Relaxed structures from a DFT study of HF adsorbed on Al/Rh-terminated RhAl(110)

They can include metastable forms and reference structures, such as a clean host or a free molecule. Learned potentials proposed many of the starting structures, and made any amorphous part.

A slab (Al32FHRh32), relaxed in rev-vdW-DF2 with the first 32 atoms held:
66
Lattice="10.3569 0 0 -3.4523 9.7646 0 0 0 22.5" pbc="T T F"
Rh 0.863 1.221 6
Al 3.452 1.221 6
Rh 6.042 1.221 6
Al 8.631 1.221 6
Al 0 3.662 6
Rh 2.589 3.662 6
Al 5.178 3.662 6
Rh 7.768 3.662 6
Rh -0.863 6.103 6
Al 1.726 6.103 6
Rh 4.315 6.103 6
Al 6.905 6.103 6
Al -1.726 8.544 6
Rh 0.863 8.544 6
Al 3.452 8.544 6
Rh 6.042 8.544 6
Al 0 0 8.114
Rh 2.589 0 8.114
Al 5.178 0 8.114
Rh 7.768 0 8.114
Rh -0.863 2.441 8.114
Al 1.726 2.441 8.114
Rh 4.315 2.441 8.114
Al 6.905 2.441 8.114
Al -1.726 4.882 8.114
Rh 0.863 4.882 8.114
Al 3.452 4.882 8.114
Rh 6.042 4.882 8.114
Rh -2.589 7.324 8.114
Al 0 7.324 8.114
Rh 2.589 7.324 8.114
Al 5.179 7.324 8.114
Rh 0.863 1.224 10.191
Al 3.451 1.222 10.247
Rh 6.045 1.218 10.184
Al 8.631 1.22 10.245
Al -0.001 3.662 10.247
Rh 2.586 3.661 10.191
Al 5.177 3.661 10.244
Rh 7.765 3.663 10.185
Rh -0.866 6.105 10.185
Al 1.727 6.103 10.245
Rh 4.317 6.102 10.188
Al 6.904 6.103 10.249
Al -1.726 8.546 10.245
Rh 0.866 8.542 10.184
Al 3.453 8.544 10.248
Rh 6.043 8.543 10.188
Rh 2.595 0.005 12.249
Rh 4.312 2.434 12.249
Rh 9.49 2.441 12.247
Rh 0.862 4.886 12.247
Rh 7.769 -0.001 12.251
Rh 6.039 4.878 12.252
Rh -2.586 7.327 12.252
Rh 2.59 7.323 12.251
Al 0.006 0.005 12.44
Al 5.176 0.002 12.449
Al 6.896 2.435 12.44
Al -1.726 4.882 12.429
Al 3.449 4.875 12.441
Al 0.003 7.333 12.439
Al 5.179 7.323 12.434
Al 1.709 2.453 12.522
H 2.95 1.611 14.501
F 2.208 2.114 14.852

A slab (Al32FHRh32), relaxed in rev-vdW-DF2 with the first 32 atoms held:
66
Lattice="10.3569 0 0 -3.4523 9.7646 0 0 0 22.5" pbc="T T F"
Rh 0.863 1.221 6
Al 3.452 1.221 6
Rh 6.042 1.221 6
Al 8.631 1.221 6
Al 0 3.662 6
Rh 2.589 3.662 6
Al 5.178 3.662 6
Rh 7.768 3.662 6
Rh -0.863 6.103 6
Al 1.726 6.103 6
Rh 4.315 6.103 6
Al 6.905 6.103 6
Al -1.726 8.544 6
Rh 0.863 8.544 6
Al 3.452 8.544 6
Rh 6.042 8.544 6
Al 0 0 8.114
Rh 2.589 0 8.114
Al 5.178 0 8.114
Rh 7.768 0 8.114
Rh -0.863 2.441 8.114
Al 1.726 2.441 8.114
Rh 4.315 2.441 8.114
Al 6.905 2.441 8.114
Al -1.726 4.882 8.114
Rh 0.863 4.882 8.114
Al 3.452 4.882 8.114
Rh 6.042 4.882 8.114
Rh -2.589 7.324 8.114
Al 0 7.324 8.114
Rh 2.589 7.324 8.114
Al 5.179 7.324 8.114
Rh 0.865 1.22 10.187
Al 3.452 1.221 10.248
Rh 6.04 1.222 10.187
Al 8.631 1.221 10.247
Al 0.001 3.661 10.247
Rh 2.591 3.661 10.187
Al 5.18 3.663 10.247
Rh 7.768 3.661 10.187
Rh -0.862 6.102 10.187
Al 1.726 6.103 10.247
Rh 4.315 6.103 10.187
Al 6.905 6.103 10.249
Al -1.727 8.542 10.247
Rh 0.862 8.545 10.187
Al 3.451 8.545 10.247
Rh 6.041 8.545 10.187
Rh 7.766 0.003 12.25
Rh -0.861 2.438 12.25
Rh 4.318 2.445 12.251
Rh 0.866 4.882 12.25
Rh 6.047 4.89 12.258
Rh 2.586 7.324 12.25
Rh 7.763 7.316 12.258
Rh -0.866 9.761 12.251
Al 5.178 0 12.435
Al 1.727 2.441 12.435
Al 6.907 2.448 12.444
Al -1.721 4.879 12.443
Al 3.458 4.887 12.445
Al -0.005 7.319 12.444
Al 5.174 7.327 12.444
Al 6.903 9.758 12.445
H 6.899 6.099 14.48
F 6.893 6.104 15.433

A slab (Al32FHRh32), relaxed in rev-vdW-DF2 with the first 32 atoms held:
66
Lattice="10.3569 0 0 -3.4523 9.7646 0 0 0 22.5" pbc="T T F"
Rh 0.863 1.221 6
Al 3.452 1.221 6
Rh 6.042 1.221 6
Al 8.631 1.221 6
Al 0 3.662 6
Rh 2.589 3.662 6
Al 5.178 3.662 6
Rh 7.768 3.662 6
Rh -0.863 6.103 6
Al 1.726 6.103 6
Rh 4.315 6.103 6
Al 6.905 6.103 6
Al -1.726 8.544 6
Rh 0.863 8.544 6
Al 3.452 8.544 6
Rh 6.042 8.544 6
Al 0 0 8.114
Rh 2.589 0 8.114
Al 5.178 0 8.114
Rh 7.768 0 8.114
Rh -0.863 2.441 8.114
Al 1.726 2.441 8.114
Rh 4.315 2.441 8.114
Al 6.905 2.441 8.114
Al -1.726 4.882 8.114
Rh 0.863 4.882 8.114
Al 3.452 4.882 8.114
Rh 6.042 4.882 8.114
Rh -2.589 7.324 8.114
Al 0 7.324 8.114
Rh 2.589 7.324 8.114
Al 5.179 7.324 8.114
Rh 0.865 1.22 10.188
Al 3.453 1.222 10.245
Rh 6.045 1.219 10.184
Al 8.631 1.22 10.248
Al 0 3.661 10.245
Rh 2.589 3.665 10.191
Al 5.177 3.663 10.247
Rh 7.771 3.659 10.183
Rh -0.866 6.104 10.185
Al 1.725 6.104 10.247
Rh 4.312 6.102 10.191
Al 6.903 6.102 10.244
Al -1.726 8.544 10.249
Rh 0.86 8.547 10.185
Al 3.453 8.544 10.245
Rh 6.043 8.543 10.188
Rh 4.32 2.447 12.249
Rh 0.859 4.882 12.247
Rh 6.038 4.875 12.249
Rh 2.588 7.327 12.247
Rh 2.592 0.004 12.252
Rh 7.768 -0.001 12.251
Rh -0.862 2.441 12.251
Rh 7.765 7.319 12.252
Al 0 -0.001 12.434
Al 5.181 0.009 12.439
Al 1.732 2.446 12.44
Al 6.902 2.444 12.449
Al 8.623 4.876 12.44
Al 0 7.323 12.429
Al 5.175 7.316 12.441
Al 3.436 4.894 12.522
H 4.689 4.077 14.508
F 3.936 4.564 14.857
